Relaxed structures from a DFT study of Al at the Σ5 (001) twist grain boundary in fcc Rh

They can include metastable forms and reference structures, such as a clean host or a free molecule. Learned potentials proposed many of the starting structures, and made any amorphous part.

A periodic cell (AlRh149), relaxed in r2SCAN with the first 20 atoms held:
150
Lattice="6.0093 6.0093 0 -6.0093 6.0093 0 -1.7949 2.9904 29.013" pbc="T T T"
Rh 1.199 3.612 0.053
Rh 1.199 9.621 0.053
Rh -1.803 6.61 1.849
Rh 4.206 6.611 1.849
Rh 0.623 1.818 2.097
Rh -0.586 4.186 2.097
Rh -4.228 5.393 2.096
Rh 1.781 5.392 2.096
Rh 0.623 7.827 2.097
Rh -3.02 9.035 2.098
Rh 2.989 9.035 2.098
Rh -0.586 10.195 2.097
Rh -1.814 4.178 28.816
Rh -4.18 5.386 28.814
Rh -3.021 7.82 28.818
Rh 2.988 7.82 28.818
Rh -5.389 9.029 28.817
Rh 0.62 9.029 28.817
Rh -1.814 10.187 28.816
Rh -4.18 11.394 28.814
Rh -1.208 2.395 3.914
Rh -2.403 4.825 3.917
Rh 3.607 4.824 3.917
Rh -0.016 6.015 3.918
Rh -3.598 7.21 3.916
Rh 2.411 7.209 3.916
Rh -1.208 8.403 3.915
Rh -0.015 12.024 3.917
Rh 1.201 3.61 3.955
Rh 1.2 9.618 3.955
Rh 0.595 1.801 5.83
Rh -0.614 4.215 5.829
Rh -4.21 5.421 5.834
Rh 1.8 5.422 5.834
Rh -1.808 6.615 5.83
Rh 4.202 6.617 5.828
Rh 0.594 7.811 5.831
Rh -3.003 9.018 5.829
Rh 3.006 9.018 5.828
Rh -0.614 10.225 5.829
Rh -1.204 2.414 7.726
Rh 1.189 3.615 7.735
Rh -2.418 4.81 7.731
Rh -0.008 6.017 7.732
Rh -3.608 7.226 7.731
Rh 2.402 7.226 7.731
Rh -1.206 8.422 7.729
Rh 1.188 9.624 7.734
Rh -2.418 10.824 7.731
Rh -0.007 12.029 7.731
Rh -0.61 4.224 9.637
Rh -4.217 5.42 9.634
Rh 1.789 5.422 9.635
Rh -1.816 6.612 9.626
Rh 4.194 6.617 9.629
Rh -5.414 7.823 9.633
Rh 0.598 7.823 9.63
Rh -3.025 9.03 9.632
Rh 2.987 9.027 9.634
Rh -0.609 10.24 9.631
Rh -1.219 2.415 11.513
Rh -2.432 4.824 11.545
Rh 0 6.017 11.55
Rh -3.625 7.217 11.537
Rh 2.389 7.207 11.545
Rh -1.215 8.43 11.497
Rh 1.192 9.639 11.547
Rh -2.425 10.837 11.54
Rh 1.181 3.642 11.56
Rh 0.002 12.033 11.55
Rh -1.799 6.659 13.343
Rh -2.997 9.015 13.342
Rh -0.654 4.226 13.418
Rh 4.214 6.645 13.362
Rh 0.568 7.844 13.36
Rh -5.43 7.856 13.371
Rh 3.001 8.995 13.363
Rh -0.64 10.213 13.369
Rh -4.213 5.415 13.592
Rh 1.764 5.402 13.633
Rh -1.173 2.397 15.421
Rh -1.162 8.364 15.416
Rh -2.393 5.93 15.617
Rh 1.261 7.186 15.638
Rh -3.603 9.609 15.648
Rh -2.402 11.956 15.645
Al 0.068 4.825 15.664
Rh -4.778 7.177 15.65
Rh 2.408 9.617 15.666
Rh 0.039 10.813 15.662
Rh -1.77 4.17 17.467
Rh -4.18 5.395 17.508
Rh 1.82 5.381 17.51
Rh -0.58 6.594 17.462
Rh -2.969 7.783 17.452
Rh 3.04 7.789 17.468
Rh -5.407 8.989 17.462
Rh 0.609 8.979 17.47
Rh -1.787 10.17 17.467
Rh -0.588 12.614 17.469
Rh -1.181 2.382 19.383
Rh 0.008 4.782 19.378
Rh -2.372 5.987 19.379
Rh -4.783 7.182 19.395
Rh 1.213 7.191 19.379
Rh -1.192 8.4 19.389
Rh -3.591 9.583 19.377
Rh 2.413 9.58 19.384
Rh 0.005 10.794 19.383
Rh -2.37 12.006 19.388
Rh -1.794 4.187 21.278
Rh -4.193 5.395 21.28
Rh 1.818 5.388 21.28
Rh -0.58 6.592 21.282
Rh -2.989 7.786 21.284
Rh 3.018 7.787 21.282
Rh -5.394 8.998 21.279
Rh 0.62 9.002 21.278
Rh -1.791 10.191 21.278
Rh -0.587 12.599 21.285
Rh 0.018 4.791 23.183
Rh -2.39 5.988 23.184
Rh -4.798 7.202 23.185
Rh 1.215 7.201 23.183
Rh -7.207 8.396 23.179
Rh -1.193 8.395 23.18
Rh -3.592 9.597 23.181
Rh 2.416 9.601 23.18
Rh 0.017 10.8 23.186
Rh -2.391 11.995 23.184
Rh -1.785 4.195 25.082
Rh -4.2 5.403 25.083
Rh -0.591 6.597 25.08
Rh -2.993 7.791 25.084
Rh 3.016 7.791 25.085
Rh -5.408 8.997 25.082
Rh 0.604 8.998 25.084
Rh -1.784 10.202 25.084
Rh -4.198 11.411 25.081
Rh -0.593 12.605 25.081
Rh 0.004 4.81 26.997
Rh -2.384 6.003 26.997
Rh -4.814 7.197 26.996
Rh 1.196 7.196 26.998
Rh -7.201 8.39 26.999
Rh -1.191 8.389 26.998
Rh -3.599 9.605 26.959
Rh 2.411 9.605 26.959
Rh 0.004 10.82 26.999
Rh -2.385 12.012 26.996

A periodic cell (AlRh149), relaxed in r2SCAN with the first 20 atoms held:
150
Lattice="6.0093 6.0093 0 -6.0093 6.0093 0 -1.7949 2.9904 29.013" pbc="T T T"
Rh 1.199 3.612 0.053
Rh 1.199 9.621 0.053
Rh -1.803 6.61 1.849
Rh 4.206 6.611 1.849
Rh 0.623 1.818 2.097
Rh -0.586 4.186 2.097
Rh -4.228 5.393 2.096
Rh 1.781 5.392 2.096
Rh 0.623 7.827 2.097
Rh -3.02 9.035 2.098
Rh 2.989 9.035 2.098
Rh -0.586 10.195 2.097
Rh -1.814 4.178 28.816
Rh -4.18 5.386 28.814
Rh -3.021 7.82 28.818
Rh 2.988 7.82 28.818
Rh -5.389 9.029 28.817
Rh 0.62 9.029 28.817
Rh -1.814 10.187 28.816
Rh -4.18 11.394 28.814
Rh -1.209 2.388 3.914
Rh -2.403 4.818 3.917
Rh 3.606 4.819 3.917
Rh -0.015 6.009 3.916
Rh -3.598 7.204 3.917
Rh 2.411 7.204 3.917
Rh -1.209 8.398 3.914
Rh -0.016 12.019 3.916
Rh 1.2 3.603 3.956
Rh 1.2 9.614 3.954
Rh 0.594 1.789 5.829
Rh -0.614 4.203 5.83
Rh -4.208 5.411 5.834
Rh 1.799 5.411 5.835
Rh -1.808 6.604 5.828
Rh 4.201 6.604 5.83
Rh 0.593 7.8 5.828
Rh -3.003 9.006 5.829
Rh 3.006 9.006 5.829
Rh -0.614 10.213 5.829
Rh -1.204 2.394 7.729
Rh 1.188 3.598 7.735
Rh -2.418 4.794 7.731
Rh -0.009 6.002 7.73
Rh -3.606 7.209 7.732
Rh 2.398 7.211 7.733
Rh -1.205 8.406 7.726
Rh 1.186 9.61 7.734
Rh -2.418 10.805 7.731
Rh -0.008 12.011 7.73
Rh -0.612 4.205 9.63
Rh -4.217 5.401 9.634
Rh 1.791 5.397 9.635
Rh -1.815 6.594 9.629
Rh 4.192 6.592 9.627
Rh -5.409 7.801 9.631
Rh 0.595 7.801 9.632
Rh -3.021 9.008 9.637
Rh 2.982 9.009 9.632
Rh -0.612 10.212 9.633
Rh -1.219 2.392 11.497
Rh -2.425 4.799 11.545
Rh 0.004 5.998 11.547
Rh -3.62 7.181 11.546
Rh 2.385 7.189 11.539
Rh -1.213 8.398 11.512
Rh -0.006 12.002 11.536
Rh 1.197 3.607 11.551
Rh 1.189 9.618 11.552
Rh -2.437 10.798 11.557
Rh 4.205 6.619 13.344
Rh -5.456 7.82 13.345
Rh -0.63 4.175 13.357
Rh -1.783 6.608 13.364
Rh 0.568 7.825 13.364
Rh -3.023 8.962 13.416
Rh 3.01 8.976 13.367
Rh -0.644 10.197 13.37
Rh -4.214 5.401 13.592
Rh 1.81 5.371 13.635
Rh -1.16 2.429 15.415
Rh -1.2 8.431 15.421
Rh 0.021 4.854 15.64
Rh -4.733 7.209 15.618
Rh 1.258 7.199 15.644
Rh -2.402 12.006 15.648
Rh -2.411 6.001 15.663
Rh 2.403 9.639 15.661
Al -3.63 9.669 15.665
Rh 0.03 10.834 15.653
Rh -1.774 4.201 17.468
Rh -4.196 5.421 17.509
Rh 1.824 5.412 17.511
Rh -0.583 6.632 17.467
Rh -2.972 7.833 17.467
Rh 3.044 7.816 17.469
Rh -5.397 9.022 17.462
Rh 0.603 9.012 17.469
Rh -1.784 10.203 17.46
Rh -0.576 12.642 17.454
Rh -1.194 2.399 19.389
Rh 0.013 4.806 19.377
Rh -2.372 6.006 19.386
Rh -4.789 7.228 19.381
Rh 1.211 7.231 19.389
Rh -1.184 8.419 19.383
Rh -3.584 9.611 19.378
Rh 2.422 9.608 19.383
Rh 0.024 10.828 19.393
Rh -2.376 12.021 19.377
Rh -1.794 4.213 21.278
Rh -4.197 5.411 21.28
Rh 1.82 5.411 21.28
Rh -0.58 6.611 21.287
Rh -2.989 7.808 21.278
Rh 3.026 7.81 21.278
Rh -5.395 9.021 21.278
Rh 0.617 9.016 21.28
Rh -1.791 10.218 21.278
Rh -0.58 12.622 21.289
Rh 0.017 4.809 23.182
Rh -2.393 6.004 23.183
Rh -4.796 7.217 23.185
Rh 1.216 7.217 23.184
Rh -7.203 8.415 23.181
Rh -1.195 8.411 23.178
Rh -3.593 9.615 23.18
Rh 2.417 9.614 23.183
Rh 0.017 10.814 23.186
Rh -2.389 12.014 23.185
Rh -1.785 4.207 25.083
Rh -4.199 5.414 25.084
Rh -0.592 6.608 25.084
Rh -2.994 7.802 25.08
Rh 3.018 7.803 25.082
Rh -5.407 9.011 25.082
Rh 0.604 9.008 25.083
Rh -1.784 10.213 25.082
Rh -4.198 11.423 25.082
Rh -0.592 12.618 25.084
Rh 0.004 4.816 26.998
Rh -2.384 6.009 26.996
Rh -4.814 7.203 26.998
Rh 1.197 7.202 26.996
Rh -7.2 8.396 26.998
Rh -1.192 8.395 26.998
Rh -3.599 9.61 26.959
Rh 2.411 9.61 26.96
Rh 0.003 10.825 26.997
Rh -2.384 12.018 26.997

A periodic cell (AlRh149), relaxed in r2SCAN with the first 20 atoms held:
150
Lattice="6.0093 6.0093 0 -6.0093 6.0093 0 -1.7949 2.9904 29.013" pbc="T T T"
Rh 1.199 3.612 0.053
Rh 1.199 9.621 0.053
Rh -1.803 6.61 1.849
Rh 4.206 6.611 1.849
Rh 0.623 1.818 2.097
Rh -0.586 4.186 2.097
Rh -4.228 5.393 2.096
Rh 1.781 5.392 2.096
Rh 0.623 7.827 2.097
Rh -3.02 9.035 2.098
Rh 2.989 9.035 2.098
Rh -0.586 10.195 2.097
Rh -1.814 4.178 28.816
Rh -4.18 5.386 28.814
Rh -3.021 7.82 28.818
Rh 2.988 7.82 28.818
Rh -5.389 9.029 28.817
Rh 0.62 9.029 28.817
Rh -1.814 10.187 28.816
Rh -4.18 11.394 28.814
Rh -1.203 2.394 3.915
Rh -2.397 4.824 3.916
Rh 3.611 4.824 3.916
Rh -0.009 6.014 3.918
Rh -3.592 7.209 3.917
Rh 2.417 7.209 3.917
Rh -1.203 8.403 3.914
Rh -0.009 12.024 3.918
Rh 1.206 3.608 3.955
Rh 1.206 9.618 3.955
Rh 0.607 1.801 5.83
Rh -0.602 4.214 5.829
Rh -4.199 5.421 5.834
Rh 1.812 5.421 5.835
Rh -1.797 6.614 5.83
Rh 4.212 6.616 5.831
Rh 0.606 7.81 5.829
Rh -2.991 9.017 5.827
Rh 3.018 9.018 5.829
Rh -0.603 10.224 5.828
Rh -1.187 2.414 7.728
Rh 1.208 3.613 7.735
Rh -2.402 4.81 7.73
Rh 0.008 6.016 7.731
Rh -3.589 7.224 7.731
Rh 2.417 7.226 7.732
Rh -1.186 8.421 7.726
Rh 1.203 9.623 7.735
Rh -2.401 10.819 7.729
Rh 0.008 12.027 7.732
Rh -0.588 4.226 9.632
Rh -4.197 5.419 9.634
Rh 1.814 5.423 9.635
Rh -1.793 6.616 9.628
Rh 4.216 6.614 9.625
Rh -5.386 7.819 9.631
Rh 0.617 7.82 9.637
Rh -2.999 9.027 9.633
Rh 3.005 9.027 9.632
Rh -0.59 10.234 9.634
Rh -1.188 2.416 11.497
Rh 1.22 3.628 11.541
Rh -2.396 4.828 11.537
Rh -3.593 7.208 11.549
Rh 2.409 7.21 11.549
Rh -1.193 8.428 11.512
Rh 1.217 9.646 11.549
Rh -2.406 10.833 11.546
Rh 0.023 12.031 11.545
Rh 0.036 6.032 11.558
Rh -0.601 4.201 13.344
Rh 3.053 9.008 13.344
Rh -1.762 6.632 13.37
Rh 4.235 6.644 13.357
Rh -5.413 7.852 13.37
Rh 0.619 7.865 13.418
Rh -2.971 9.004 13.362
Rh -0.622 10.221 13.363
Rh -4.198 5.415 13.593
Rh 1.797 5.446 13.634
Rh -1.236 2.362 15.415
Rh -1.197 8.38 15.421
Rh 0.008 4.802 15.65
Rh -3.653 9.611 15.646
Rh 2.34 9.601 15.622
Rh -2.414 11.954 15.637
Rh -2.423 5.975 15.651
Al 1.234 7.143 15.662
Rh -4.798 7.169 15.659
Rh 0.018 10.808 15.665
Rh -1.819 4.168 17.455
Rh -4.208 5.379 17.509
Rh 1.791 5.388 17.51
Rh -0.611 6.606 17.459
Rh -2.996 7.797 17.468
Rh 3.002 7.786 17.461
Rh -5.438 8.993 17.47
Rh 0.578 8.976 17.469
Rh -1.812 10.177 17.468
Rh -0.621 12.608 17.468
Rh -1.199 2.392 19.388
Rh -0.019 4.79 19.377
Rh -2.419 5.983 19.393
Rh -4.817 7.2 19.384
Rh 1.19 7.198 19.38
Rh -1.208 8.39 19.383
Rh -3.605 9.578 19.387
Rh 2.395 9.581 19.38
Rh -0.023 10.805 19.385
Rh -2.409 12.005 19.377
Rh -1.814 4.188 21.284
Rh -4.207 5.392 21.28
Rh 1.795 5.391 21.28
Rh -0.603 6.592 21.282
Rh -3.012 7.794 21.28
Rh 3 7.788 21.278
Rh -5.421 9 21.278
Rh 0.594 9.002 21.278
Rh -1.814 10.2 21.282
Rh -0.6 12.597 21.282
Rh 0.001 4.791 23.185
Rh -2.405 5.99 23.186
Rh -4.812 7.202 23.186
Rh 1.197 7.202 23.183
Rh -7.222 8.395 23.181
Rh -1.212 8.399 23.178
Rh -3.611 9.599 23.181
Rh 2.4 9.599 23.182
Rh 0.004 10.802 23.182
Rh -2.406 11.997 23.183
Rh -1.795 4.195 25.086
Rh -4.209 5.404 25.084
Rh -0.603 6.6 25.08
Rh -3.005 7.793 25.082
Rh 3.006 7.791 25.081
Rh -5.418 8.998 25.084
Rh 0.593 8.999 25.082
Rh -1.796 10.204 25.086
Rh -4.211 11.412 25.081
Rh -0.603 12.606 25.081
Rh -0.002 4.811 26.998
Rh -2.39 6.004 26.996
Rh -4.819 7.197 26.999
Rh 1.19 7.197 26.997
Rh -7.206 8.389 26.999
Rh -1.196 8.389 26.999
Rh -3.604 9.605 26.959
Rh 2.406 9.604 26.96
Rh -0.001 10.82 26.997
Rh -2.39 12.013 26.996

A periodic cell (AlRh149), relaxed in r2SCAN with the first 20 atoms held:
150
Lattice="6.0093 6.0093 0 -6.0093 6.0093 0 -1.7949 2.9904 29.013" pbc="T T T"
Rh 1.199 3.612 0.053
Rh 1.199 9.621 0.053
Rh -1.803 6.61 1.849
Rh 4.206 6.611 1.849
Rh 0.623 1.818 2.097
Rh -0.586 4.186 2.097
Rh -4.228 5.393 2.096
Rh 1.781 5.392 2.096
Rh 0.623 7.827 2.097
Rh -3.02 9.035 2.098
Rh 2.989 9.035 2.098
Rh -0.586 10.195 2.097
Rh -1.814 4.178 28.816
Rh -4.18 5.386 28.814
Rh -3.021 7.82 28.818
Rh 2.988 7.82 28.818
Rh -5.389 9.029 28.817
Rh 0.62 9.029 28.817
Rh -1.814 10.187 28.816
Rh -4.18 11.394 28.814
Rh -1.204 2.388 3.914
Rh -2.398 4.819 3.917
Rh 3.612 4.819 3.917
Rh -0.01 6.009 3.917
Rh -3.592 7.204 3.917
Rh 2.417 7.203 3.917
Rh -1.203 8.398 3.914
Rh -0.01 12.019 3.917
Rh 1.206 3.604 3.954
Rh 1.206 9.613 3.954
Rh 0.605 1.791 5.829
Rh -0.604 4.202 5.828
Rh -4.199 5.412 5.834
Rh 1.81 5.411 5.835
Rh -1.798 6.604 5.83
Rh 4.211 6.605 5.83
Rh 0.604 7.799 5.829
Rh -2.992 9.007 5.83
Rh 3.016 9.007 5.829
Rh -0.604 10.213 5.829
Rh -1.189 2.395 7.726
Rh 1.202 3.599 7.733
Rh -2.404 4.794 7.73
Rh 0.006 5.999 7.732
Rh -3.592 7.21 7.732
Rh 2.416 7.21 7.732
Rh -1.186 8.405 7.729
Rh 1.203 9.608 7.734
Rh -2.403 10.805 7.731
Rh 0.007 12.012 7.731
Rh -0.592 4.203 9.634
Rh -4.199 5.402 9.634
Rh 1.814 5.4 9.635
Rh -1.798 6.59 9.626
Rh 4.213 6.596 9.631
Rh -5.393 7.802 9.634
Rh 0.619 7.8 9.632
Rh -3.004 9.006 9.63
Rh 3.008 9.007 9.633
Rh -0.591 10.217 9.631
Rh -1.189 2.396 11.512
Rh 1.215 3.611 11.548
Rh -2.406 4.799 11.55
Rh 0.021 5.995 11.541
Rh -3.597 7.189 11.544
Rh -1.192 8.4 11.498
Rh 1.22 9.612 11.539
Rh -2.404 10.815 11.548
Rh 0.028 12.008 11.546
Rh 2.422 7.177 11.557
Rh 0.593 7.816 13.346
Rh -0.609 10.173 13.344
Rh -0.613 4.177 13.363
Rh -1.768 6.618 13.368
Rh 4.254 6.595 13.414
Rh -5.407 7.836 13.366
Rh -2.972 8.987 13.356
Rh 3.026 8.975 13.368
Rh -4.2 5.403 13.592
Rh 1.841 5.413 13.634
Rh -1.221 2.392 15.422
Rh -1.231 8.444 15.414
Rh 0.012 4.85 15.648
Rh 1.209 7.198 15.646
Rh -3.654 9.622 15.639
Rh 0.005 10.872 15.622
Rh -2.429 5.992 15.66
Rh -4.802 7.188 15.662
Rh 2.386 9.628 15.653
Al -2.458 11.979 15.661
Rh -1.804 4.192 17.47
Rh -4.22 5.403 17.509
Rh 1.797 5.417 17.51
Rh -0.606 6.636 17.468
Rh -3 7.827 17.468
Rh 3.014 7.818 17.461
Rh -5.431 9.016 17.469
Rh 0.578 9.024 17.455
Rh -1.813 10.212 17.462
Rh -0.623 12.636 17.465
Rh -1.209 2.405 19.383
Rh -0.024 4.803 19.388
Rh -2.399 6.015 19.383
Rh -4.805 7.226 19.386
Rh 1.199 7.223 19.378
Rh -1.198 8.407 19.388
Rh -3.605 9.615 19.377
Rh 2.391 9.625 19.394
Rh -0.021 10.822 19.379
Rh -2.401 12.027 19.378
Rh -1.805 4.21 21.28
Rh -4.209 5.406 21.28
Rh 1.799 5.412 21.28
Rh -0.601 6.618 21.282
Rh -3.014 7.806 21.278
Rh 3.001 7.81 21.279
Rh -5.411 9.021 21.281
Rh 0.596 9.021 21.284
Rh -1.812 10.217 21.278
Rh -0.599 12.622 21.282
Rh 0.004 4.809 23.184
Rh -2.405 6.003 23.186
Rh -4.81 7.214 23.183
Rh 1.198 7.218 23.184
Rh -7.217 8.413 23.179
Rh -1.213 8.413 23.18
Rh -3.609 9.614 23.18
Rh 2.404 9.613 23.182
Rh 0.004 10.816 23.184
Rh -2.405 12.013 23.183
Rh -1.793 4.206 25.083
Rh -4.208 5.413 25.084
Rh -0.603 6.609 25.081
Rh -3.004 7.802 25.082
Rh 3.008 7.803 25.08
Rh -5.417 9.009 25.086
Rh 0.593 9.009 25.086
Rh -1.796 10.214 25.082
Rh -4.209 11.425 25.082
Rh -0.601 12.616 25.079
Rh -0.001 4.816 26.998
Rh -2.389 6.009 26.997
Rh -4.819 7.202 26.997
Rh 1.191 7.202 26.997
Rh -7.206 8.394 26.998
Rh -1.197 8.395 26.997
Rh -3.603 9.61 26.96
Rh 2.407 9.609 26.958
Rh -0.001 10.825 26.998
Rh -2.389 12.018 26.996

A periodic cell (AlRh149), relaxed in r2SCAN with the first 20 atoms held:
150
Lattice="6.0093 6.0093 0 -6.0093 6.0093 0 -1.7949 2.9904 29.013" pbc="T T T"
Rh 1.199 3.612 0.053
Rh 1.199 9.621 0.053
Rh -1.803 6.61 1.849
Rh 4.206 6.611 1.849
Rh 0.623 1.818 2.097
Rh -0.586 4.186 2.097
Rh -4.228 5.393 2.096
Rh 1.781 5.392 2.096
Rh 0.623 7.827 2.097
Rh -3.02 9.035 2.098
Rh 2.989 9.035 2.098
Rh -0.586 10.195 2.097
Rh -1.814 4.178 28.816
Rh -4.18 5.386 28.814
Rh -3.021 7.82 28.818
Rh 2.988 7.82 28.818
Rh -5.389 9.029 28.817
Rh 0.62 9.029 28.817
Rh -1.814 10.187 28.816
Rh -4.18 11.394 28.814
Rh -1.21 2.395 3.916
Rh -2.403 4.825 3.916
Rh 3.608 4.823 3.918
Rh -0.016 6.014 3.917
Rh -3.597 7.21 3.917
Rh 2.411 7.207 3.918
Rh -1.208 8.403 3.914
Rh -0.015 12.026 3.918
Rh 1.2 3.609 3.953
Rh 1.201 9.618 3.952
Rh 0.594 1.801 5.831
Rh -0.616 4.213 5.83
Rh -4.21 5.424 5.833
Rh 1.8 5.42 5.836
Rh -1.808 6.614 5.829
Rh 4.202 6.615 5.831
Rh 0.595 7.808 5.827
Rh -2.999 9.017 5.83
Rh 3.006 9.018 5.829
Rh -0.613 10.223 5.829
Rh -1.205 2.411 7.731
Rh 1.189 3.611 7.732
Rh -2.423 4.812 7.733
Rh -0.009 6.011 7.732
Rh -3.605 7.229 7.734
Rh 2.4 7.225 7.734
Rh -1.198 8.419 7.731
Rh 1.188 9.623 7.731
Rh -2.418 10.819 7.733
Rh -0.007 12.026 7.733
Rh -0.603 4.233 9.627
Rh -4.206 5.41 9.627
Rh 1.794 5.422 9.633
Rh -1.814 6.61 9.626
Rh 4.192 6.612 9.631
Rh -5.415 7.815 9.637
Rh 0.584 7.829 9.621
Rh -3.027 9.016 9.629
Rh 2.986 9.022 9.637
Rh -0.613 10.24 9.634
Rh -1.217 2.413 11.502
Rh 1.192 3.633 11.546
Rh -2.433 4.819 11.544
Rh 0.007 6.016 11.543
Rh -3.627 7.211 11.544
Rh -1.204 8.431 11.504
Rh -2.425 10.845 11.545
Rh 2.393 7.204 11.551
Rh 1.186 9.643 11.561
Rh -0.005 12.034 11.551
Rh -2.988 9.012 13.347
Rh -0.647 4.2 13.367
Rh -1.796 6.642 13.354
Al 4.237 6.669 13.352
Rh 0.581 7.836 13.361
Rh -5.421 7.864 13.375
Rh 3.012 9.011 13.364
Rh -0.664 10.218 13.393
Rh -4.242 5.44 13.596
Rh 1.807 5.43 13.592
Rh -1.203 2.358 15.378
Rh -1.189 8.397 15.418
Rh -2.4 5.961 15.645
Rh 1.25 7.18 15.641
Rh -3.622 9.603 15.649
Rh -2.379 11.959 15.597
Rh 0.039 4.809 15.653
Rh -4.77 7.169 15.652
Rh 2.409 9.612 15.669
Rh 0.053 10.814 15.671
Rh -1.78 4.173 17.472
Rh -4.184 5.387 17.515
Rh 1.819 5.384 17.5
Rh -0.582 6.604 17.462
Rh -2.974 7.793 17.467
Rh 3.047 7.783 17.456
Rh -5.405 8.989 17.467
Rh 0.613 8.985 17.476
Rh -1.783 10.176 17.465
Rh -0.588 12.611 17.462
Rh -1.183 2.381 19.381
Rh 0.011 4.787 19.381
Rh -2.375 5.994 19.383
Rh -4.79 7.199 19.386
Rh 1.218 7.196 19.383
Rh -1.184 8.394 19.382
Rh -3.587 9.588 19.38
Rh 2.424 9.585 19.382
Rh 0.006 10.796 19.383
Rh -2.38 12.002 19.377
Rh -1.79 4.191 21.279
Rh -4.191 5.389 21.282
Rh 1.819 5.392 21.284
Rh -0.579 6.595 21.285
Rh -2.99 7.788 21.28
Rh 3.02 7.79 21.28
Rh -5.394 9.002 21.281
Rh 0.615 9.002 21.28
Rh -1.794 10.199 21.28
Rh -0.581 12.602 21.284
Rh 0.019 4.793 23.185
Rh -2.39 5.989 23.184
Rh -4.796 7.202 23.183
Rh 1.214 7.204 23.184
Rh -7.204 8.398 23.179
Rh -1.197 8.398 23.18
Rh -3.593 9.599 23.182
Rh 2.416 9.599 23.181
Rh 0.018 10.802 23.184
Rh -2.39 11.999 23.184
Rh -1.784 4.196 25.083
Rh -4.199 5.404 25.083
Rh -0.592 6.599 25.081
Rh -2.993 7.792 25.081
Rh 3.017 7.793 25.081
Rh -5.407 8.999 25.084
Rh 0.603 8.999 25.084
Rh -1.784 10.205 25.083
Rh -4.199 11.414 25.083
Rh -0.592 12.607 25.081
Rh 0.003 4.811 26.998
Rh -2.384 6.004 26.997
Rh -4.813 7.198 26.997
Rh 1.196 7.198 26.997
Rh -7.2 8.39 26.999
Rh -1.191 8.39 26.999
Rh -3.598 9.605 26.959
Rh 2.411 9.605 26.959
Rh 0.003 10.82 26.998
Rh -2.384 12.014 26.997
